Relaxed structures: P63/mmc Ti(0001) on F-43m BAs(111)B

16 cells of Ti(0001) on 12 of BAs(111)B, with [2-1-10] along [1-21]; the film is strained by −0.1% and −0.1% in the plane and +0.1% along its normal. The learned potential PET-MAD placed the film on the substrate, for up to three pairs of terminations. DFT then relaxed up to 6 Å on each side of the interface, with the rest of the substrate held and the rest of the film rigid, and the same atoms of each slab alone.

The interface (As96B96Ti80), relaxed in r2SCAN+rVV10:
272
Lattice="0 11.7097 0 -10.1409 -5.8548 0 0 0 44.8" pbc="T T F"
B -8.447 -4.798 6.912
B -10.07 -1.989 6.91
B -6.825 -1.984 6.913
B -5.067 1.057 6.912
B -6.69 3.866 6.91
B -3.445 3.871 6.913
B -1.687 6.912 6.912
B -3.31 9.72 6.91
B -0.064 9.726 6.913
As -5.067 -0.972 7.113
As -8.448 -0.839 7.052
As -1.688 -0.839 7.052
As -10.026 1.893 7.052
As -6.873 1.886 7.054
As -3.265 1.893 7.052
As -0.113 1.885 7.054
As -8.447 4.883 7.113
As -1.687 4.883 7.113
As -5.068 5.016 7.052
As -6.646 7.748 7.052
As -3.493 7.74 7.054
B -8.447 -0.965 9.201
B -1.687 -0.965 9.201
B -10.131 1.949 9.202
B -6.765 1.949 9.201
B -3.371 1.949 9.202
B -0.004 1.949 9.201
B -5.067 4.89 9.201
B -6.751 7.804 9.202
B -3.385 7.804 9.201
B -5.067 -0.973 9.259
B -8.447 4.881 9.259
B -1.687 4.881 9.259
As -8.448 -2.924 9.893
As -10.134 0.005 9.907
As -6.761 0.005 9.908
As -3.373 0.005 9.907
As -0.001 0.005 9.908
As -8.448 2.926 9.907
As -5.068 2.931 9.893
As -1.688 2.926 9.907
As -6.753 5.86 9.907
As -3.381 5.86 9.908
As -5.068 8.781 9.907
As -1.687 8.786 9.893
B -8.451 -2.927 11.965
B -5.07 -2.927 11.965
B -6.761 0 11.965
B -3.38 0 11.965
B 0 0 11.965
B -8.451 2.927 11.965
B -5.07 2.927 11.965
B -1.69 2.927 11.965
B -6.761 5.855 11.965
B -3.38 5.855 11.965
B 0 5.855 11.965
B -1.69 8.782 11.965
As -8.451 -4.879 12.655
As -6.761 -1.952 12.655
As -3.38 -1.952 12.655
As -8.451 0.976 12.655
As -5.07 0.976 12.655
As -1.69 0.976 12.655
As -6.761 3.903 12.655
As -3.38 3.903 12.655
As 0 3.903 12.655
As -5.07 6.831 12.655
As -1.69 6.831 12.655
As 0 9.758 12.655
B -8.451 -4.879 14.725
B -6.761 -1.952 14.725
B -3.38 -1.952 14.725
B -8.451 0.976 14.725
B -5.07 0.976 14.725
B -1.69 0.976 14.725
B -6.761 3.903 14.725
B -3.38 3.903 14.725
B 0 3.903 14.725
B -5.07 6.831 14.725
B -1.69 6.831 14.725
B 0 9.758 14.725
As -6.761 -3.903 15.415
As -8.451 -0.976 15.415
As -5.07 -0.976 15.415
As -1.69 -0.976 15.415
As -6.761 1.952 15.415
As -3.38 1.952 15.415
As 0 1.952 15.415
As -8.451 4.879 15.415
As -5.07 4.879 15.415
As -1.69 4.879 15.415
As -3.38 7.807 15.415
As 0 7.807 15.415
B -6.761 -3.903 17.485
B -8.451 -0.976 17.485
B -5.07 -0.976 17.485
B -1.69 -0.976 17.485
B -6.761 1.952 17.485
B -3.38 1.952 17.485
B 0 1.952 17.485
B -8.451 4.879 17.485
B -5.07 4.879 17.485
B -1.69 4.879 17.485
B -3.38 7.807 17.485
B 0 7.806 17.485
As -8.451 -2.927 18.175
As -5.07 -2.927 18.175
As -6.761 0 18.175
As -3.38 0 18.175
As 0 0 18.175
As -8.451 2.927 18.175
As -5.07 2.927 18.175
As -1.69 2.927 18.175
As -6.761 5.855 18.175
As -3.38 5.855 18.175
As 0 5.855 18.175
As -1.69 8.782 18.175
B -8.451 -2.927 20.245
B -5.07 -2.927 20.245
B -6.761 0 20.245
B -3.38 0 20.245
B 0 0 20.245
B -8.451 2.927 20.245
B -5.07 2.927 20.245
B -1.69 2.927 20.245
B -6.761 5.855 20.245
B -3.38 5.855 20.245
B 0 5.855 20.245
B -1.69 8.782 20.245
As -8.451 -4.879 20.935
As -6.761 -1.952 20.935
As -3.38 -1.952 20.935
As -8.451 0.976 20.935
As -5.07 0.976 20.935
As -1.69 0.976 20.935
As -6.761 3.903 20.935
As -3.38 3.903 20.935
As 0 3.903 20.935
As -5.07 6.831 20.935
As -1.69 6.831 20.935
As 0 9.758 20.935
B -8.45 -4.878 23.005
B -10.137 -1.952 23.009
B -6.76 -1.943 23.005
B -3.38 -1.944 23.006
B -8.449 0.973 22.998
B -5.069 0.973 23.001
B -1.685 0.987 22.998
B -10.135 3.901 23.008
B -6.769 3.894 23.005
B -3.385 3.913 23.001
B -5.08 6.829 22.99
B -1.687 6.831 23.009
As -10.134 -3.9 23.712
As -6.758 -3.893 23.674
As -8.452 -0.971 23.697
As -5.067 -0.972 23.719
As -1.683 -0.963 23.673
As -10.132 1.945 23.705
As -6.762 1.935 23.694
As -3.382 1.963 23.662
As -8.45 4.88 23.699
As -5.087 4.881 23.686
As -1.687 4.877 23.699
As -3.389 7.805 23.659
B -1.686 -0.931 25.717
B -3.405 2.006 25.703
B -5.115 4.886 25.748
B -6.752 7.808 25.721
B -3.394 7.808 25.699
B -8.444 -0.973 25.759
B -5.046 -0.961 25.801
B -10.123 1.949 25.773
B -6.762 1.927 25.762
B -0.003 1.952 25.789
B -8.447 4.887 25.769
B -1.683 4.887 25.762
As -3.342 0.087 26.447
As -3.404 5.857 26.405
As -1.716 8.797 26.365
As -8.408 -2.906 26.472
As -8.427 2.936 26.51
As -5.095 2.94 26.485
As -1.727 2.914 26.469
As -6.772 5.885 26.508
As -5.051 8.756 26.508
As -10.132 -0.022 26.581
As -6.764 -0.027 26.568
As -10.135 5.839 26.554
Ti -4.652 -0.996 28.386
Ti -0.091 2.179 28.45
Ti -2.006 4.818 28.372
Ti -3.164 7.661 28.351
Ti -0.175 8.024 28.368
Ti -2.075 10.455 28.408
B -8.155 -2.936 28.523
Ti -4.942 5.143 28.514
Ti -7.813 1.218 28.774
Ti -2.679 1.658 28.851
Ti -5.169 2.149 28.954
Ti -7.768 3.767 29.027
Ti -7.639 6.436 28.951
Ti -5.829 8.303 29.009
Ti -9.615 -0.827 29.114
Ti -10 5.19 29.122
Ti -7.014 -1.051 29.279
B -3.583 3.73 29.63
B -1.781 8.617 29.711
Ti -8.484 -3.252 30.773
Ti -1.123 3.759 30.851
Ti -1.047 6.822 30.861
Ti -3.448 -0.427 31.046
Ti -5.81 3.912 30.975
Ti -3.474 5.486 31.018
Ti -0.867 0.97 31.055
Ti -5.985 6.713 31.119
Ti -3.501 8.38 31.08
Ti -6.026 0.913 31.189
Ti -8.629 2.364 31.154
Ti -3.474 2.347 31.349
Ti -8.483 5.33 31.321
Ti -0.871 9.739 31.297
Ti -5.939 -1.968 31.382
Ti -8.486 -0.469 31.411
Ti -7.676 -1.973 33.462
Ti -5.141 -0.509 33.462
Ti -7.676 0.954 33.462
Ti -2.606 0.954 33.462
Ti -5.141 2.418 33.462
Ti -0.07 2.418 33.462
Ti -7.676 3.882 33.462
Ti -2.606 3.882 33.462
Ti -5.141 5.345 33.462
Ti -0.07 5.345 33.462
Ti -7.676 6.809 33.462
Ti -2.606 6.809 33.462
Ti -5.141 8.273 33.462
Ti -0.07 8.273 33.462
Ti -2.606 9.736 33.462
Ti -0.07 11.2 33.462
Ti -8.523 -3.44 35.823
Ti -5.988 -1.976 35.823
Ti -8.523 -0.512 35.823
Ti -3.453 -0.512 35.823
Ti -5.988 0.951 35.823
Ti -0.917 0.951 35.823
Ti -8.523 2.415 35.823
Ti -3.453 2.415 35.823
Ti -5.988 3.879 35.823
Ti -0.917 3.879 35.823
Ti -8.523 5.343 35.823
Ti -3.453 5.343 35.823
Ti -5.988 6.806 35.823
Ti -0.917 6.806 35.823
Ti -3.453 8.27 35.823
Ti -0.917 9.734 35.823
Ti -7.687 -1.98 37.994
Ti -5.151 -0.516 37.994
Ti -7.687 0.947 37.994
Ti -2.616 0.947 37.994
Ti -5.151 2.411 37.994
Ti -0.081 2.411 37.994
Ti -7.687 3.875 37.994
Ti -2.616 3.875 37.994
Ti -5.151 5.338 37.994
Ti -0.081 5.338 37.994
Ti -7.687 6.802 37.994
Ti -2.616 6.802 37.994
Ti -5.151 8.266 37.994
Ti -0.081 8.266 37.994
Ti -2.616 9.73 37.994
Ti -0.081 11.193 37.994

The strained slab of P63/mmc Ti(0001) alone (Ti80), relaxed in r2SCAN+rVV10:
80
Lattice="0 11.7097 0 -10.1409 -5.8548 0 0 0 22.4" pbc="T T F"
Ti -7.671 -1.833 6.686
Ti -5.136 -0.371 6.687
Ti -7.672 1.088 6.69
Ti -2.601 1.095 6.689
Ti -5.134 2.557 6.688
Ti -0.065 2.555 6.686
Ti -7.671 4.022 6.688
Ti -2.602 4.018 6.688
Ti -5.137 5.483 6.687
Ti -0.062 5.48 6.691
Ti -7.672 6.945 6.69
Ti -2.603 6.95 6.69
Ti -5.133 8.413 6.688
Ti -0.067 8.41 6.684
Ti -2.601 9.873 6.689
Ti -0.06 11.334 6.689
Ti -8.522 -3.308 8.835
Ti -5.987 -1.845 8.835
Ti -8.521 -0.383 8.84
Ti -3.451 -0.382 8.836
Ti -5.986 1.084 8.836
Ti -0.914 1.08 8.835
Ti -8.523 2.546 8.834
Ti -3.451 2.546 8.838
Ti -5.987 4.009 8.836
Ti -0.918 4.007 8.836
Ti -8.52 5.474 8.84
Ti -3.451 5.472 8.836
Ti -5.985 6.938 8.835
Ti -0.915 6.936 8.835
Ti -3.452 8.401 8.84
Ti -0.916 9.863 8.837
Ti -7.675 -1.845 11.203
Ti -5.139 -0.381 11.203
Ti -7.675 1.082 11.203
Ti -2.604 1.082 11.203
Ti -5.139 2.546 11.203
Ti -0.069 2.546 11.203
Ti -7.675 4.01 11.203
Ti -2.604 4.01 11.203
Ti -5.139 5.473 11.203
Ti -0.069 5.473 11.203
Ti -7.675 6.937 11.203
Ti -2.604 6.937 11.203
Ti -5.139 8.401 11.203
Ti -0.069 8.401 11.203
Ti -2.604 9.865 11.203
Ti -0.069 11.328 11.203
Ti -8.521 -3.312 13.564
Ti -5.986 -1.848 13.564
Ti -8.521 -0.384 13.564
Ti -3.451 -0.384 13.564
Ti -5.986 1.079 13.564
Ti -0.916 1.079 13.564
Ti -8.521 2.543 13.564
Ti -3.451 2.543 13.564
Ti -5.986 4.007 13.564
Ti -0.916 4.007 13.564
Ti -8.521 5.471 13.564
Ti -3.451 5.471 13.564
Ti -5.986 6.934 13.564
Ti -0.916 6.934 13.564
Ti -3.451 8.398 13.564
Ti -0.916 9.862 13.564
Ti -7.685 -1.852 15.735
Ti -5.15 -0.388 15.735
Ti -7.685 1.075 15.735
Ti -2.614 1.075 15.735
Ti -5.15 2.539 15.735
Ti -0.079 2.539 15.735
Ti -7.685 4.003 15.735
Ti -2.614 4.003 15.735
Ti -5.15 5.467 15.735
Ti -0.079 5.467 15.735
Ti -7.685 6.93 15.735
Ti -2.614 6.93 15.735
Ti -5.15 8.394 15.735
Ti -0.079 8.394 15.735
Ti -2.614 9.858 15.735
Ti -0.079 11.321 15.735

The interface (As96B96Ti80), relaxed in r2SCAN+rVV10:
272
Lattice="0 11.7097 0 -10.1409 -5.8548 0 0 0 46.08" pbc="T T F"
As -5.043 -2.898 6.819
As -8.424 2.957 6.819
As -1.663 2.957 6.819
B -6.549 -3.782 8.307
B -9.93 2.073 8.307
B -6.967 2.083 8.318
B -3.169 2.073 8.307
B -0.207 2.083 8.318
B -3.587 7.938 8.318
B -5.053 -1.204 8.371
B -8.433 4.651 8.371
B -1.673 4.651 8.371
B -8.432 -0.959 8.602
B -1.672 -0.959 8.602
B -5.052 4.896 8.602
As -10.099 -5.822 8.831
As -8.44 -2.928 8.831
As -6.718 0.033 8.831
As -3.383 0.029 8.83
As -5.059 2.927 8.831
As -6.764 5.884 8.83
As -3.338 5.888 8.831
As -0.003 5.883 8.83
As -1.679 8.782 8.831
As -5.09 -2.916 9.464
As -8.47 2.939 9.464
As -1.709 2.939 9.464
B -10.138 -5.841 11.035
B -6.758 0.014 11.035
B -3.381 0.015 11.034
B -6.762 5.87 11.034
B -3.377 5.869 11.035
B -0.001 5.87 11.034
B -8.453 -2.939 11.052
B -5.073 2.916 11.052
B -1.692 8.77 11.052
B -8.448 2.915 11.383
B -1.687 2.915 11.383
B -5.067 8.77 11.383
As -10.119 -1.923 11.811
As -6.786 -1.936 11.806
As -3.358 -1.923 11.811
As -8.451 0.942 11.814
As -1.691 0.942 11.814
As -5.068 0.97 11.753
As -6.738 3.932 11.811
As -3.405 3.919 11.806
As -8.448 6.825 11.753
As -5.071 6.797 11.814
As -1.688 6.825 11.753
As -0.025 9.773 11.806
B -8.451 -4.879 13.868
B -6.761 -1.952 13.868
B -3.38 -1.952 13.868
B -8.451 0.976 13.868
B -5.07 0.976 13.868
B -1.69 0.976 13.868
B -6.761 3.903 13.868
B -3.38 3.903 13.868
B 0 3.903 13.868
B -5.07 6.831 13.868
B -1.69 6.831 13.868
B 0 9.758 13.868
As -6.761 -3.903 14.558
As -8.451 -0.976 14.558
As -5.07 -0.976 14.558
As -1.69 -0.976 14.558
As -6.761 1.952 14.558
As -3.38 1.952 14.558
As 0 1.952 14.558
As -8.451 4.879 14.558
As -5.07 4.879 14.558
As -1.69 4.879 14.558
As -3.38 7.807 14.558
As 0 7.807 14.558
B -6.761 -3.903 16.628
B -8.451 -0.976 16.628
B -5.07 -0.976 16.628
B -1.69 -0.976 16.628
B -6.761 1.952 16.628
B -3.38 1.952 16.628
B 0 1.952 16.628
B -8.451 4.879 16.628
B -5.07 4.879 16.628
B -1.69 4.879 16.628
B -3.38 7.807 16.628
B 0 7.806 16.628
As -8.451 -2.927 17.318
As -5.07 -2.927 17.318
As -6.761 0 17.318
As -3.38 0 17.318
As 0 0 17.318
As -8.451 2.927 17.318
As -5.07 2.927 17.318
As -1.69 2.927 17.318
As -6.761 5.855 17.318
As -3.38 5.855 17.318
As 0 5.855 17.318
As -1.69 8.782 17.318
B -8.451 -2.927 19.388
B -5.07 -2.927 19.388
B -6.761 0 19.388
B -3.38 0 19.388
B 0 0 19.388
B -8.451 2.927 19.388
B -5.07 2.927 19.388
B -1.69 2.927 19.388
B -6.761 5.855 19.388
B -3.38 5.855 19.388
B 0 5.855 19.388
B -1.69 8.782 19.388
As -8.451 -4.879 20.078
As -6.761 -1.952 20.078
As -3.38 -1.952 20.078
As -8.451 0.976 20.078
As -5.07 0.976 20.078
As -1.69 0.976 20.078
As -6.761 3.903 20.078
As -3.38 3.903 20.078
As 0 3.903 20.078
As -5.07 6.831 20.078
As -1.69 6.831 20.078
As 0 9.758 20.078
B -8.451 -4.879 22.148
B -6.761 -1.952 22.148
B -3.38 -1.952 22.148
B -8.451 0.976 22.148
B -5.07 0.976 22.148
B -1.69 0.976 22.148
B -6.761 3.903 22.148
B -3.38 3.903 22.148
B 0 3.903 22.148
B -5.07 6.831 22.148
B -1.69 6.831 22.148
B 0 9.758 22.148
As -6.761 -3.903 22.838
As -8.451 -0.976 22.838
As -5.07 -0.976 22.838
As -1.69 -0.976 22.838
As -6.761 1.952 22.838
As -3.38 1.952 22.838
As 0 1.952 22.838
As -8.451 4.879 22.838
As -5.07 4.879 22.838
As -1.69 4.879 22.838
As -3.38 7.807 22.838
As 0 7.806 22.838
B -6.752 -3.898 24.847
B -8.46 -0.973 24.874
B -5.051 -0.969 24.87
B -1.707 -0.986 24.932
B -6.748 1.978 24.931
B -0.008 1.958 24.883
B -8.44 4.873 24.879
B -5.069 4.866 24.871
B -1.663 4.874 24.926
B -3.366 7.816 24.87
B -10.137 1.95 25.063
B -3.379 1.957 25.062
As -8.447 -2.929 25.488
As -5.061 -2.922 25.487
As -6.755 -0.015 25.48
As -10.127 5.852 25.513
As -6.75 5.86 25.487
As -3.39 5.862 25.485
As -10.117 -0.06 25.731
As -3.395 -0.056 25.719
As -8.396 2.979 25.719
As -5.109 2.979 25.739
As -1.624 2.956 25.719
As -1.749 8.796 25.714
B -8.492 -2.923 27.466
B -5.012 -2.88 27.467
B -6.763 -0.047 27.476
B -6.744 5.82 27.462
B -3.426 5.868 27.482
B -0.005 11.698 27.533
B -10.115 -0.226 27.929
B -3.402 -0.194 27.892
B -8.217 3.076 27.916
B -5.281 3.069 27.942
B -1.458 3.068 27.898
B -1.899 8.845 27.868
As -6.758 -2.017 28.164
As -8.356 0.989 28.225
As -5.161 0.963 28.222
As -1.675 0.966 28.212
As -8.404 6.842 28.17
As -1.745 6.753 28.204
As -5.121 6.885 28.174
As -3.336 3.976 28.254
As -0.042 9.748 28.261
Ti -4.132 -2.38 29.429
Ti -9.248 -2.399 29.46
Ti -6.762 4.917 29.461
Ti -1.821 -0.91 30.043
Ti -6.708 2.217 29.997
Ti -1.436 4.829 30.029
Ti -6.78 -0.63 30.229
Ti -3.854 6.288 30.225
Ti -6.699 -3.836 30.32
Ti -9.43 6.218 30.322
Ti -1.674 8.094 30.267
Ti -9.322 0.389 30.398
Ti -4.074 0.504 30.386
Ti -1.667 2.159 30.384
Ti -4.312 3.419 30.44
Ti -9.069 3.533 30.427
Ti -2.604 9.464 32.34
Ti -9.956 -3.794 32.368
Ti -7.606 -2.227 32.379
Ti -10.12 -1.073 32.405
Ti -5.066 -1.039 32.363
Ti -7.359 3.549 32.388
Ti -5.09 5.105 32.391
Ti -7.634 6.307 32.4
Ti -2.347 6.36 32.449
Ti -4.846 7.872 32.356
Ti -2.407 0.566 32.48
Ti -7.534 0.692 32.47
Ti -5.069 1.939 32.491
Ti -10.097 2.03 32.519
Ti -2.516 3.578 32.488
Ti -0.066 10.759 32.516
Ti -9.235 -5.288 34.742
Ti -6.7 -3.824 34.742
Ti -9.235 -2.36 34.742
Ti -4.165 -2.36 34.742
Ti -6.7 -0.897 34.742
Ti -1.629 -0.897 34.742
Ti -9.235 0.567 34.742
Ti -4.165 0.567 34.742
Ti -6.7 2.031 34.742
Ti -1.629 2.031 34.742
Ti -9.235 3.495 34.742
Ti -4.165 3.495 34.742
Ti -6.7 4.958 34.742
Ti -1.629 4.958 34.742
Ti -4.165 6.422 34.742
Ti -1.629 7.886 34.742
Ti -10.082 -3.827 37.104
Ti -7.547 -2.363 37.104
Ti -10.082 -0.899 37.104
Ti -5.011 -0.899 37.104
Ti -7.547 0.564 37.104
Ti -2.476 0.564 37.104
Ti -10.082 2.028 37.104
Ti -5.011 2.028 37.104
Ti -7.547 3.492 37.104
Ti -2.476 3.492 37.104
Ti -10.082 4.955 37.104
Ti -5.011 4.955 37.104
Ti -7.547 6.419 37.104
Ti -2.476 6.419 37.104
Ti -5.011 7.883 37.104
Ti -2.476 9.347 37.104
Ti -9.245 -5.295 39.274
Ti -6.71 -3.831 39.274
Ti -9.245 -2.367 39.274
Ti -4.175 -2.367 39.274
Ti -6.71 -0.904 39.274
Ti -1.64 -0.904 39.274
Ti -9.245 0.56 39.274
Ti -4.175 0.56 39.274
Ti -6.71 2.024 39.274
Ti -1.64 2.024 39.274
Ti -9.245 3.488 39.274
Ti -4.175 3.488 39.274
Ti -6.71 4.951 39.274
Ti -1.64 4.951 39.274
Ti -4.175 6.415 39.274
Ti -1.64 7.879 39.274
